Relaxed surfaces of BaPd2As2 (I4/mmm)

Miller indices refer to the conventional cell with roughly a = 4.5 Å, c = 10.7 Å. A slab's termination, or an adsorbate's site, needn't be the most stable one. Unless it was free, the lattice is the bulk crystal's, which may come from another functional.

A (001) slab (8 As, 4 Ba and 8 Pd atoms), relaxed in r2SCAN with the first 11 atoms held:
20
Lattice="6.3644 0 0 0 6.3644 0 0 0 26.306" pbc="T T F"
Ba 0 0 6.834
As 3.182 0 8.092
As 0 3.182 8.092
Pd 1.546 1.546 9.264
Pd 4.818 1.546 9.264
Pd 1.546 4.818 9.264
Pd 4.818 4.818 9.264
As 0 0 10.537
As 3.182 3.182 10.537
Ba 3.182 0 11.903
Ba 0 3.182 11.903
As 0 0 13.316
As 3.182 3.182 13.34
Pd 1.621 1.621 14.576
Pd 4.744 1.621 14.576
Pd 1.621 4.744 14.576
Pd 4.744 4.744 14.576
As 3.182 0 15.748
As 0 3.182 15.748
Ba 3.182 3.182 16.999

A (001) slab with CO added as an adsorbate (8 As, 4 Ba, 1 C, 1 O and 8 Pd atoms), relaxed in r2SCAN with the first 11 atoms held:
22
Lattice="6.3644 0 0 0 6.3644 0 0 0 26.306" pbc="T T F"
Ba 0 0 6.834
As 3.182 0 8.092
As 0 3.182 8.092
Pd 1.546 1.546 9.264
Pd 4.818 1.546 9.264
Pd 1.546 4.818 9.264
Pd 4.818 4.818 9.264
As 0 0 10.537
As 3.182 3.182 10.537
Ba 3.182 0 11.903
Ba 0 3.182 11.903
As 3.244 3.24 13.192
As 0.04 0.037 13.536
Pd 4.65 1.62 14.485
Pd 1.726 1.724 14.532
Pd 1.622 4.646 14.483
As 3.134 0.003 15.637
As 0.008 3.132 15.637
Pd 5.776 5.77 15.896
Ba 3.351 3.347 16.936
C 5.872 5.972 17.781
O 6.109 6.36 18.843

A (001) slab with CO added as an adsorbate (8 As, 4 Ba, 1 C, 1 O and 8 Pd atoms), relaxed in r2SCAN with the first 11 atoms held:
22
Lattice="6.3644 0 0 0 6.3644 0 0 0 26.306" pbc="T T F"
Ba 0 0 6.834
As 3.182 0 8.092
As 0 3.182 8.092
Pd 1.546 1.546 9.264
Pd 4.818 1.546 9.264
Pd 1.546 4.818 9.264
Pd 4.818 4.818 9.264
As 0 0 10.537
As 3.182 3.182 10.537
Ba 3.182 0 11.903
Ba 0 3.182 11.903
As 0.004 0.076 13.331
As 3.185 3.255 13.354
Pd 4.667 1.644 14.604
Pd 1.699 1.652 14.61
Pd 1.467 4.71 14.551
Pd 4.898 4.719 14.556
As 3.179 6.263 15.597
As 6.362 3.084 15.787
Ba 3.184 3.284 17.141
C 3.239 6.052 18.246
O 3.253 0.751 18.716

A (001) slab (8 As, 4 Ba and 8 Pd atoms), relaxed in r2SCAN with the first 11 atoms held:
20
Lattice="6.3644 0 0 0 6.3644 0 0 0 26.306" pbc="T T F"
Ba 0 0 6.834
As 3.182 0 8.092
As 0 3.182 8.092
Pd 1.546 1.546 9.264
Pd 4.818 1.546 9.264
Pd 1.546 4.818 9.264
Pd 4.818 4.818 9.264
As 0 0 10.537
As 3.182 3.182 10.537
Ba 3.182 0 11.903
Ba 0 3.182 11.903
As 0.054 0.055 13.339
As 3.235 3.236 13.312
Pd 4.681 1.524 14.553
Pd 1.689 1.688 14.584
Pd 1.523 4.682 14.553
Pd 4.845 4.845 14.575
As 6.313 3.116 15.728
As 3.115 6.313 15.728
Ba 3.198 3.199 16.98
